Relaxed surfaces of V2W4O17 (C2/m)

Miller indices refer to the conventional cell with roughly a = 23.6 Å, b = 7.3 Å, c = 7.5 Å, beta = 97.4°. A slab's termination, or an adsorbate's site, needn't be the most stable one. Unless it was free, the lattice is the bulk crystal's, which may come from another functional.

A (401) slab (102 O, 12 V and 24 W atoms), relaxed in r2SCAN with the first 54 atoms held:
138
Lattice="7.3103 0 0 3.6552 20.1654 0 0 0 27.8469" pbc="T T F"
O 5.514 10.739 11.625
O 9.107 10.739 11.625
O 3.655 12.686 11.693
O 3.655 15.622 11.691
O 7.31 12.799 11.834
O 7.31 15.735 11.832
O 5.451 17.682 11.901
O 9.169 17.682 11.901
O 3.655 1.263 11.994
V 3.655 17.112 12.129
V 7.31 17.243 12.202
O 7.31 1.643 12.369
W 1.852 1.332 12.576
W 5.458 1.332 12.576
O 1.578 8.151 12.582
O 5.732 8.151 12.582
O 1.846 5.366 12.734
O 5.465 5.366 12.734
O 3.655 9.821 12.954
O 7.31 10.269 13.269
W 1.815 9.66 13.531
W 5.496 9.66 13.531
O 2.101 2.828 13.608
O 5.21 2.828 13.608
O 1.849 0.084 13.718
O 5.461 0.084 13.718
O 3.655 17.125 13.903
O 7.31 17.369 13.944
O 5.461 14.245 14.129
O 9.16 14.245 14.129
O 2.101 11.501 14.239
O 5.21 11.501 14.239
W 1.815 4.669 14.316
W 5.496 4.669 14.316
O 7.31 4.06 14.578
O 3.655 4.507 14.893
O 1.846 8.963 15.113
O 5.465 8.963 15.113
O 1.578 6.178 15.265
O 5.732 6.178 15.265
W 5.458 12.997 15.271
W 9.163 12.997 15.271
O 7.31 12.686 15.478
V 3.655 17.252 15.645
V 7.31 17.383 15.717
O 3.655 13.066 15.853
O 5.514 16.812 15.946
O 9.107 16.812 15.946
O 7.31 1.53 16.013
O 3.655 18.76 16.015
O 3.655 1.643 16.153
O 1.796 3.59 16.222
O 5.514 3.59 16.222
O 7.31 18.872 16.155
O 3.655 11.388 6.901
O 7.31 11.376 6.938
O 1.524 2.666 8.06
O 5.786 2.666 8.06
V 3.655 12.266 8.182
V 7.31 12.299 8.191
O 5.461 12.915 8.18
O 9.16 12.915 8.18
O 5.506 19.203 8.348
O 9.115 19.203 8.348
O 7.31 14.449 8.436
O 3.655 14.52 8.539
W 5.498 14.8 9.098
W 9.123 14.8 9.098
O 3.655 3.842 9.174
O 5.574 16.556 9.198
O 9.046 16.556 9.198
W 1.79 3.662 9.413
W 5.521 3.662 9.413
O 3.655 11.177 9.535
O 7.31 4.296 9.551
O 7.31 11.317 9.6
O 2.047 5.702 9.672
O 5.263 5.702 9.672
O 1.835 8.411 9.797
O 5.475 8.411 9.797
W 5.457 18.713 9.967
W 9.163 18.713 9.967
O 3.655 18.046 10.231
O 7.31 18.303 10.399
O 5.548 14.253 10.676
O 9.073 14.253 10.676
W 1.847 7.058 10.822
W 5.464 7.058 10.822
O 1.62 0.037 10.871
O 5.69 0.037 10.871
O 1.812 2.664 10.861
O 5.498 2.664 10.861
O 7.31 6.75 11.104
O 3.655 7.068 11.44
V 3.655 11.169 11.35
V 7.31 11.293 11.445
V 7.31 3.036 16.402
O 3.655 7.261 16.407
V 3.655 3.16 16.497
O 7.31 7.579 16.743
W 1.847 7.271 17.025
W 5.464 7.271 17.025
O 5.498 11.665 16.985
O 9.122 11.665 16.985
O 5.69 14.292 16.975
O 8.93 14.292 16.975
O 1.763 0.076 17.17
O 5.548 0.076 17.17
O 3.655 16.191 17.448
O 7.31 16.448 17.616
W 5.508 15.781 17.88
W 9.112 15.781 17.88
O 1.835 5.918 18.05
O 5.475 5.918 18.05
O 7.31 3.012 18.247
O 2.047 8.627 18.175
O 5.263 8.627 18.175
O 3.655 3.152 18.312
O 7.31 10.033 18.296
W 5.521 10.667 18.434
W 9.1 10.667 18.434
O 5.391 17.938 18.649
O 9.23 17.938 18.649
O 3.655 10.487 18.673
W 5.468 19.694 18.749
W 9.153 19.694 18.749
O 7.31 19.974 19.307
O 3.655 20.046 19.411
O 5.46 15.292 19.499
O 9.161 15.292 19.499
O 1.849 1.414 19.667
O 5.461 1.414 19.667
V 7.31 2.03 19.655
V 3.655 2.063 19.665
O 5.786 11.663 19.787
O 8.834 11.663 19.787
O 3.655 2.941 20.946
O 7.31 2.953 20.909

A (10-1) slab (102 O, 12 V and 24 W atoms), relaxed in r2SCAN with the first 54 atoms held:
138
Lattice="7.3103 0 0 0 23.7942 0 0 0 26.8858" pbc="T T F"
O 1.554 21.574 11.204
O 5.756 21.574 11.204
O 1.578 10.265 11.277
O 5.732 10.265 11.277
O 1.578 13.529 11.946
O 5.732 13.529 11.946
O 1.554 2.22 12.019
O 5.756 2.22 12.019
O 0 5.028 12.03
O 3.655 4.948 12.191
O 1.849 7.737 12.421
O 5.461 7.737 12.421
V 3.655 19.073 12.569
V 0 19.061 12.718
O 3.655 21.209 12.729
O 3.655 9.797 12.769
O 1.859 19.519 12.991
O 5.451 19.519 12.991
W 1.852 9.297 13.076
W 5.458 9.297 13.076
O 1.81 23.431 13.143
O 5.501 23.431 13.143
W 1.84 21.702 13.172
W 5.47 21.702 13.172
O 0 9.615 13.272
O 3.655 17.468 13.324
O 0 21.111 13.267
O 3.655 1.591 13.614
O 3.655 13.89 13.619
O 0 17.533 13.562
O 1.846 11.57 13.743
O 5.465 11.57 13.743
W 1.815 13.299 13.713
W 5.496 13.299 13.713
W 1.803 1.91 13.81
W 5.507 1.91 13.81
O 1.796 15.481 13.895
O 5.514 15.481 13.895
O 0 1.41 14.117
O 0 13.792 14.157
V 3.655 15.939 14.168
V 0 15.928 14.317
O 1.806 3.469 14.465
O 5.504 3.469 14.465
O 0 6.259 14.695
O 3.655 6.179 14.856
O 2.101 8.987 14.867
O 5.21 8.987 14.867
O 2.077 21.472 14.94
O 5.233 21.472 14.94
O 2.077 0.941 15.608
O 5.233 0.941 15.608
O 2.101 13.426 15.682
O 5.21 13.426 15.682
O 0 7.303 7.133
O 3.655 7.362 7.353
O 2.414 10.698 7.954
O 4.896 10.698 7.954
O 2.189 2.408 8.274
O 5.122 2.408 8.274
O 1.992 14.46 8.283
O 5.318 14.46 8.283
O 1.968 20.842 8.505
O 5.342 20.842 8.505
V 0 7.632 8.653
V 3.655 7.616 8.894
O 0 9.648 8.907
O 1.785 8.104 9.106
O 5.525 8.104 9.106
O 0 22.555 9.053
W 1.828 10.067 9.436
W 5.482 10.067 9.436
O 0 6.128 9.525
W 1.798 22.175 9.54
W 5.513 22.175 9.54
O 3.655 22.609 9.541
O 1.421 12.106 9.611
O 5.889 12.106 9.611
O 3.655 6.128 9.725
O 3.655 9.379 9.829
W 1.779 13.806 9.831
W 5.531 13.806 9.831
O 1.732 0.392 9.921
O 5.579 0.392 9.921
W 1.847 2.177 9.925
W 5.463 2.177 9.925
O 0 2.75 9.876
O 0 14.483 10.114
O 1.849 4.272 10.268
O 5.461 4.272 10.268
O 3.655 13.954 10.353
O 3.655 2.595 10.528
V 0 4.67 10.528
V 3.655 4.61 10.687
O 3.655 18.818 11.033
O 0 18.742 11.195
O 3.655 16.258 15.691
O 0 16.183 15.853
V 0 6.597 16.198
V 3.655 6.537 16.358
O 0 8.612 16.358
O 0 21.047 16.532
O 1.806 6.935 16.618
O 5.504 6.935 16.618
O 3.655 20.517 16.772
O 3.655 8.457 17.01
W 1.808 9.029 16.961
W 5.502 9.029 16.961
O 1.923 10.814 16.965
O 5.387 10.814 16.965
O 0 1.827 17.057
W 1.876 21.195 17.054
W 5.434 21.195 17.054
O 0 5.078 17.161
O 0 12.392 17.345
W 1.858 12.825 17.346
W 5.453 12.825 17.346
O 2.234 22.895 17.275
O 5.076 22.895 17.275
O 3.655 5.079 17.361
W 1.827 1.14 17.45
W 5.483 1.14 17.45
O 1.87 3.102 17.779
O 5.44 3.102 17.779
O 3.655 12.445 17.833
O 3.655 1.558 17.979
V 0 3.591 17.992
V 3.655 3.574 18.233
O 1.687 14.158 18.381
O 5.623 14.158 18.381
O 1.466 8.798 18.612
O 5.844 8.798 18.612
O 1.663 20.541 18.603
O 5.647 20.541 18.603
O 1.241 0.509 18.932
O 6.069 0.509 18.932
O 0 3.844 19.533
O 3.655 3.904 19.753
